Relaxed point defects in CaMg2N2 (P-3m1)

Each is one defect in a periodic cell, named by the atoms that it adds and removes. Nearby atoms may have rearranged, and its site needn't be the most stable one. Unless it was free, the lattice is the bulk crystal's, which may come from another functional.

Mg in place of one N atom (Ca18Mg37N35, charge +2, atomic moments summing to 0.4 μB), loosely relaxed in r2SCAN:
90
Lattice="10.5897 0 0 5.2949 9.171 0 0 0 12.1125" pbc="T T T"
N 1.814 0.981 1.589
N 5.294 1.017 1.609
N 8.777 0.986 1.592
N 3.549 4.082 1.588
N 7.031 4.084 1.586
N 10.586 4.121 1.614
N 5.292 7.102 1.586
N 8.823 7.123 1.611
N 12.352 7.125 1.61
Mg 10.592 2.022 2.009
Mg 3.579 2.089 2.086
Mg 7.008 2.09 2.092
Mg 5.289 5.09 2.145
Mg 8.74 5.103 2.085
Mg 12.431 5.102 2.089
Mg 7.034 8.066 2.076
Mg 14.14 8.07 2.084
Mg 10.585 8.146 2.16
Mg 2.101 0.808 3.702
Mg 8.505 0.825 3.712
Mg 10.582 4.49 3.715
Mg 7.045 4.08 3.846
Mg 5.293 7.118 3.846
Mg 5.295 1.004 3.861
Mg 3.539 4.077 3.852
Mg 8.827 7.133 3.865
Mg 12.346 7.135 3.863
N 3.547 2.052 4.436
N 7.037 2.056 4.432
N 5.292 5.09 4.435
N 8.787 5.102 4.445
N 12.382 5.099 4.442
N 7.051 8.113 4.447
N 10.586 8.146 4.414
N 14.124 8.115 4.44
Mg 10.616 2.063 4.757
Ca 3.535 0 6.126
Ca 7.059 0 6.128
Ca 5.295 3.052 6.067
Ca 7.069 6.123 6.05
Ca 10.591 6.124 6.143
Ca 14.117 6.119 6.061
Ca 1.986 3.195 6.245
Ca 8.609 3.193 6.222
Ca 5.299 8.924 6.217
N 1.798 1.002 7.709
N 5.294 1.011 7.693
N 8.789 1.001 7.714
N 3.544 4.086 7.72
N 7.049 4.08 7.717
N 10.59 4.13 7.729
N 5.291 7.126 7.713
N 8.831 7.14 7.694
N 12.347 7.141 7.696
Mg 10.585 2.046 8.085
Mg 3.564 2.007 8.306
Mg 7.027 2.008 8.304
Mg 5.3 5.099 8.259
Mg 8.828 5.141 8.307
Mg 12.347 5.145 8.312
Mg 7.099 8.136 8.302
Mg 14.078 8.14 8.303
Mg 10.589 8.154 8.272
Mg 1.733 1.036 9.922
Mg 8.853 1.035 9.924
Mg 10.59 4.046 9.923
Mg 3.533 4.075 9.922
Mg 7.059 4.074 9.92
Mg 5.294 7.135 9.92
Mg 5.298 1.002 9.97
Mg 8.839 7.143 9.971
Mg 12.34 7.148 9.972
N 3.531 2.039 10.494
N 7.058 2.041 10.498
N 5.295 5.096 10.483
N 8.819 5.094 10.5
N 12.361 5.096 10.501
N 7.056 8.15 10.493
N 14.122 8.148 10.497
N 10.587 8.152 10.506
N 10.588 2.039 10.557
Ca 1.783 3.06 12.044
Ca 3.551 6.095 12.047
Ca 7.033 6.093 12.041
Ca 5.292 9.147 12.045
Ca 7.057 -0.001 12.108
Ca 5.294 3.081 12.051
Ca 8.807 3.058 12.051
Ca 10.588 6.114 12.106
Ca 8.824 9.168 12.105

Mg in place of one N atom (Ca18Mg37N35, charge -2, atomic moments summing to 0.4 μB), relaxed in r2SCAN:
90
Lattice="10.5897 0 0 5.2949 9.171 0 0 0 12.1125" pbc="T T T"
Ca 10.591 0.018 0.001
N 1.821 0.979 1.539
N 8.768 0.983 1.544
N 10.586 4.149 1.527
N 5.295 1.019 1.577
N 3.541 4.081 1.596
N 7.038 4.085 1.596
N 5.292 7.107 1.595
N 8.832 7.139 1.572
N 12.354 7.135 1.577
Mg 3.548 2.054 2.137
Mg 7.03 2.064 2.133
Mg 5.289 5.09 2.141
Mg 8.781 5.114 2.134
Mg 12.38 5.105 2.135
Mg 7.052 8.101 2.131
Mg 14.128 8.108 2.129
Mg 10.592 8.154 2.132
Mg 10.595 2.049 2.16
Mg 1.966 0.858 3.822
Mg 8.624 0.895 3.791
Mg 3.542 4.082 3.82
Mg 7.043 4.091 3.829
Mg 10.559 4.339 3.83
Mg 5.3 7.109 3.827
Mg 5.294 0.998 3.851
Mg 8.85 7.15 3.856
Mg 12.337 7.146 3.85
N 3.619 2.057 4.381
N 6.973 2.052 4.396
N 5.284 5.086 4.419
N 8.732 5.191 4.394
N 12.426 5.172 4.383
N 7.094 8.027 4.397
N 14.091 8.064 4.4
N 10.595 8.156 4.385
Mg 10.609 2.053 4.847
Ca 5.29 3.044 6.022
Ca 7.09 6.126 6.014
Ca 14.099 6.112 6.014
Ca 3.459 0.032 6.115
Ca 7.074 0.009 6.101
Ca 1.997 3.191 6.089
Ca 8.583 3.179 6.091
Ca 10.584 6.035 6.115
Ca 5.276 8.89 6.091
N 5.298 1.017 7.696
N 3.555 4.088 7.744
N 7.044 4.084 7.745
N 5.295 7.119 7.749
N 8.816 7.127 7.699
N 12.355 7.134 7.695
N 1.86 0.971 7.826
N 8.755 0.977 7.784
Mg 10.605 2.042 7.843
N 10.596 4.178 7.823
Mg 5.301 5.102 8.249
Mg 10.58 8.144 8.231
Mg 3.553 2.03 8.302
Mg 7.043 2.024 8.292
Mg 8.821 5.112 8.303
Mg 12.361 5.117 8.303
Mg 7.075 8.138 8.303
Mg 14.099 8.14 8.292
Mg 5.298 1.001 9.949
Mg 1.711 1.053 9.922
Mg 8.894 1.057 9.908
Mg 10.593 4.009 9.92
Mg 3.543 4.082 9.949
Mg 7.055 4.074 9.948
Mg 5.293 7.132 9.949
Mg 12.342 7.142 9.95
Mg 8.834 7.136 9.955
N 3.545 2.049 10.513
N 7.054 2.04 10.503
N 5.298 5.096 10.523
N 8.81 5.095 10.515
N 12.374 5.1 10.511
N 7.056 8.137 10.517
N 10.589 8.149 10.472
N 14.12 8.144 10.506
N 10.593 2.039 10.659
Ca 3.513 0.005 12.098
Ca 7.082 0.013 12.095
Ca 5.293 3.052 12.083
Ca 8.84 3.053 12.109
Ca 12.348 3.054 12.103
Ca 7.055 6.109 12.078
Ca 10.587 6.097 12.099
Ca 14.116 6.111 12.079

One Mg vacancy (Ca36Mg71N72, charge -2), relaxed in r2SCAN:
179
Lattice="10.5897 -6.114 -6.0563 0 12.228 -6.0563 10.5897 6.114 6.0563" pbc="T T T"
Ca 10.591 6.242 -11.84
N 10.59 4.088 -10.453
N 8.668 7.043 -10.535
N 12.513 7.043 -10.536
Mg 10.59 2.054 -9.904
Mg 8.762 5.073 -9.9
Mg 12.418 5.073 -9.899
Mg 7.01 8.109 -9.898
Mg 14.171 8.11 -9.899
Mg 9.002 7.235 -8.408
Mg 12.178 7.235 -8.408
Mg 10.59 4.104 -8.231
N 10.59 2.066 -7.662
N 8.826 5.114 -7.684
N 12.354 5.114 -7.684
N 7.078 8.143 -7.683
N 14.103 8.143 -7.683
N 10.59 8.152 -7.41
Ca 10.59 6.139 -6.055
Ca 7.128 6.154 -6.104
Ca 14.053 6.154 -6.103
Ca 8.846 9.159 -6.055
Ca 12.334 9.159 -6.055
Ca 10.59 12.152 -6.103
Ca 7.083 -0.01 -6.036
Ca 10.59 0.007 -6.027
Ca 14.097 -0.011 -6.036
Ca 5.293 3.06 -6.023
Ca 8.833 3.073 -6.029
Ca 12.348 3.073 -6.03
Ca 15.887 3.06 -6.023
Ca 3.531 6.112 -6.022
Ca 17.65 6.112 -6.021
Ca 1.767 9.196 -6.036
Ca 5.312 9.17 -6.027
Ca 15.869 9.17 -6.027
Ca 19.413 9.196 -6.036
Ca 3.535 12.227 -6.028
Ca 7.069 12.216 -6.03
Ca 14.111 12.216 -6.03
Ca 17.646 12.227 -6.029
Ca 8.935 -3.119 -5.784
Ca 12.246 -3.118 -5.785
N 10.59 -1.854 -4.479
N 7.071 -2.043 -4.396
N 14.11 -2.043 -4.396
N 5.295 1.016 -4.406
N 15.886 1.016 -4.406
N 8.81 1.069 -4.406
N 12.371 1.069 -4.406
N 3.521 4.072 -4.403
N 7.056 4.081 -4.403
N 10.59 4.083 -4.392
N 14.125 4.081 -4.403
N 17.66 4.071 -4.403
N 1.761 7.134 -4.405
N 5.296 7.128 -4.403
N 8.821 7.131 -4.379
N 12.36 7.131 -4.379
N 15.885 7.128 -4.403
N 19.419 7.135 -4.405
N 3.566 10.152 -4.406
N 7.065 10.188 -4.392
N 10.59 10.196 -4.38
N 14.116 10.188 -4.392
N 17.615 10.152 -4.406
N 5.346 13.237 -4.406
N 15.835 13.237 -4.406
N 8.831 13.251 -4.403
N 12.35 13.251 -4.402
Mg 7.054 2.051 -3.851
Mg 14.126 2.051 -3.851
Mg 3.537 8.14 -3.85
Mg 10.59 8.153 -3.86
Mg 7.074 14.267 -3.851
Mg 14.107 14.267 -3.85
Mg 5.31 -1.026 -3.848
Mg 8.837 -0.952 -3.842
Mg 12.344 -0.953 -3.842
Mg 15.871 -1.026 -3.848
Mg 3.525 2.031 -3.824
Mg 17.655 2.031 -3.824
Mg 10.59 2.051 -3.845
Mg 1.756 5.094 -3.823
Mg 5.291 5.093 -3.848
Mg 8.819 5.102 -3.849
Mg 12.361 5.102 -3.849
Mg 15.89 5.093 -3.847
Mg 19.425 5.095 -3.823
Mg 7.063 8.144 -3.849
Mg 14.117 8.144 -3.849
Mg 17.643 8.14 -3.85
Mg 5.306 11.205 -3.845
Mg 8.833 11.212 -3.85
Mg 12.347 11.212 -3.85
Mg 15.875 11.204 -3.845
Mg 10.59 14.273 -3.847
Mg 10.59 -2.241 -2.352
Mg 7.084 -2.052 -2.174
Mg 14.096 -2.052 -2.174
Mg 5.305 1.006 -2.156
Mg 8.823 1.035 -2.152
Mg 12.357 1.035 -2.152
Mg 15.875 1.006 -2.156
Mg 1.757 7.148 -2.155
Mg 19.423 7.148 -2.155
Mg 3.543 10.182 -2.152
Mg 7.068 10.186 -2.151
Mg 14.112 10.186 -2.151
Mg 17.638 10.182 -2.152
Mg 5.309 13.241 -2.151
Mg 15.871 13.242 -2.152
Mg 3.494 4.056 -2.111
Mg 7.057 4.081 -2.148
Mg 10.59 4.086 -2.15
Mg 14.124 4.081 -2.148
Mg 17.687 4.055 -2.111
Mg 5.297 7.129 -2.149
Mg 8.828 7.135 -2.148
Mg 12.352 7.135 -2.148
Mg 15.884 7.129 -2.148
Mg 10.59 10.188 -2.149
Mg 8.83 13.249 -2.148
Mg 12.35 13.25 -2.148
N 5.32 -1.032 -1.606
N 8.841 -1.029 -1.627
N 12.339 -1.029 -1.628
N 15.861 -1.032 -1.605
N 3.555 2.021 -1.606
N 7.061 2.042 -1.593
N 10.59 2.046 -1.593
N 14.119 2.042 -1.593
N 17.626 2.02 -1.606
N 1.762 5.125 -1.605
N 5.287 5.091 -1.587
N 8.823 5.096 -1.586
N 12.358 5.096 -1.585
N 15.894 5.091 -1.586
N 19.419 5.125 -1.605
N 7.06 8.15 -1.586
N 14.12 8.15 -1.586
N 3.533 8.151 -1.593
N 10.59 8.153 -1.582
N 17.648 8.152 -1.593
N 5.301 11.206 -1.593
N 8.827 11.212 -1.586
N 12.354 11.212 -1.586
N 15.879 11.206 -1.593
N 7.062 14.265 -1.593
N 10.59 14.277 -1.586
N 14.118 14.265 -1.592
Ca 5.274 3.044 0.02
Ca 15.906 3.044 0.02
Ca 8.828 3.058 0.034
Ca 12.353 3.058 0.035
Ca 7.058 6.113 0.041
Ca 14.122 6.113 0.041
Ca 8.831 9.169 0.05
Ca 12.349 9.169 0.049
Ca 10.59 12.23 0.041
Ca 10.59 6.121 0.052
N 7.057 4.08 1.65
N 10.59 4.089 1.654
N 14.123 4.08 1.651
N 8.832 7.138 1.662
N 12.349 7.138 1.662
N 10.59 10.182 1.662
Mg 8.821 5.105 2.234
Mg 12.36 5.105 2.234
Mg 10.59 8.153 2.253
Mg 7.043 4.075 3.901
Mg 10.59 4.12 3.946
Mg 14.138 4.076 3.902
Mg 8.833 7.138 3.972
Mg 12.348 7.138 3.972
Mg 10.59 10.182 3.972
N 8.797 5.084 4.451
N 12.384 5.084 4.451
N 10.59 8.152 4.511
